Relaxed structures: Pm-3m VTc(110) on Immm Ti3B4(001)

3 cells of VTc(110) on 4 of Ti3B4(001), with [001] along [100]; the film is strained by +2.2% and +1.0% in the plane and −1.3% along its normal. The learned potential PET-MAD placed the film on the substrate, for up to three pairs of terminations. DFT then relaxed up to 6 Å on each side of the interface, with the rest of the substrate held and the rest of the film rigid, and the same atoms of each slab alone.

The interface (32 B, 18 Tc, 24 Ti and 18 V atoms), relaxed in r2SCAN+rVV10:
92
Lattice="3.0333 0 0 0 13.0162 0 0 0 38.4" pbc="T T F"
Ti 3.031 1.63 7.056
Ti 3.031 4.884 7.056
Ti 3.031 8.138 7.056
Ti 3.031 11.392 7.056
B 1.515 0.001 7.713
B 1.515 3.255 7.713
B 1.515 6.509 7.713
B 1.515 9.763 7.713
B 3.031 0 8.645
B 3.031 3.254 8.645
B 3.031 6.508 8.645
B 3.031 9.763 8.645
Ti 1.515 1.627 9.516
Ti 1.515 4.882 9.516
Ti 1.515 8.136 9.516
Ti 1.515 11.39 9.516
B 3.032 0.001 10.414
B 3.032 3.254 10.414
B 3.032 6.509 10.414
B 3.032 9.763 10.414
B 1.515 0.001 11.328
B 1.515 3.255 11.328
B 1.515 6.509 11.328
B 1.515 9.763 11.328
Ti 0 1.627 12.045
Ti 0 4.881 12.045
Ti 0 8.135 12.045
Ti 0 11.389 12.045
Ti 1.517 0 13.819
Ti 1.517 3.254 13.819
Ti 1.517 6.508 13.819
Ti 1.517 9.762 13.819
B 0.003 1.626 14.539
B 0.002 4.881 14.538
B 0.003 8.136 14.539
B 0.002 11.389 14.548
B 1.52 1.629 15.462
B 1.52 4.881 15.463
B 1.52 8.133 15.462
B 1.52 11.389 15.474
Ti 0.001 3.259 16.348
Ti 0.001 6.504 16.348
Ti 0.003 0.001 16.366
Ti 0.003 9.761 16.366
B 1.524 1.643 17.225
B 1.525 4.881 17.225
B 1.524 8.119 17.225
B 1.518 11.389 17.244
B 0.008 1.656 18.092
B 0.01 4.881 18.132
B 0.008 8.106 18.092
B 3.032 11.389 18.152
Ti 1.476 0.017 18.87
Ti 1.56 3.279 18.862
Ti 1.559 6.483 18.862
Ti 1.476 9.745 18.87
Tc 2.631 4.882 20.744
V 0.373 11.39 20.893
V 0.582 2.581 21.109
V 0.582 7.182 21.108
Tc 2.169 0.536 21.167
Tc 2.169 9.227 21.167
V 0.747 4.882 23.014
Tc 2.189 2.745 23.105
Tc 2.188 7.018 23.105
Tc 2.106 11.39 23.117
V 0.623 0.515 23.17
V 0.623 9.248 23.17
Tc 2.152 0.553 25.208
V 0.663 2.733 25.204
Tc 2.197 4.881 25.186
V 0.663 7.03 25.203
Tc 2.152 9.211 25.208
V 0.629 11.39 25.222
V 0.65 0.543 27.292
Tc 2.168 2.712 27.296
V 0.65 4.882 27.292
Tc 2.168 7.051 27.296
V 0.65 9.22 27.292
Tc 2.168 11.39 27.296
Tc 2.169 0.541 29.368
V 0.654 2.711 29.4
Tc 2.169 4.88 29.368
V 0.654 7.049 29.4
Tc 2.169 9.218 29.368
V 0.654 11.388 29.4
V 0.657 0.541 31.38
Tc 2.175 2.71 31.362
V 0.657 4.88 31.38
Tc 2.175 7.049 31.362
V 0.657 9.218 31.38
Tc 2.175 11.387 31.362

The strained slab of Pm-3m VTc(110) alone (18 Tc and 18 V atoms), relaxed in r2SCAN+rVV10:
36
Lattice="3.0333 0 0 0 13.0162 0 0 0 24" pbc="T T F"
Tc 2.212 0.545 6.855
V 0.695 2.714 6.851
Tc 2.212 4.884 6.855
V 0.695 7.053 6.851
Tc 2.212 9.223 6.855
V 0.695 11.392 6.851
V 0.693 0.545 8.823
Tc 2.21 2.715 8.842
V 0.693 4.884 8.823
Tc 2.21 7.053 8.842
V 0.693 9.223 8.823
Tc 2.21 11.392 8.842
Tc 2.21 0.545 10.931
V 0.693 2.715 10.941
Tc 2.21 4.884 10.931
V 0.693 7.053 10.941
Tc 2.21 9.223 10.931
V 0.693 11.392 10.941
V 0.692 0.545 13.029
Tc 2.21 2.715 13.034
V 0.692 4.884 13.029
Tc 2.21 7.053 13.034
V 0.692 9.223 13.029
Tc 2.21 11.392 13.034
Tc 2.211 0.543 15.106
V 0.696 2.713 15.137
Tc 2.211 4.882 15.106
V 0.696 7.052 15.137
Tc 2.211 9.221 15.106
V 0.696 11.39 15.137
V 0.699 0.543 17.117
Tc 2.216 2.712 17.099
V 0.699 4.882 17.117
Tc 2.216 7.051 17.099
V 0.699 9.221 17.117
Tc 2.216 11.39 17.099
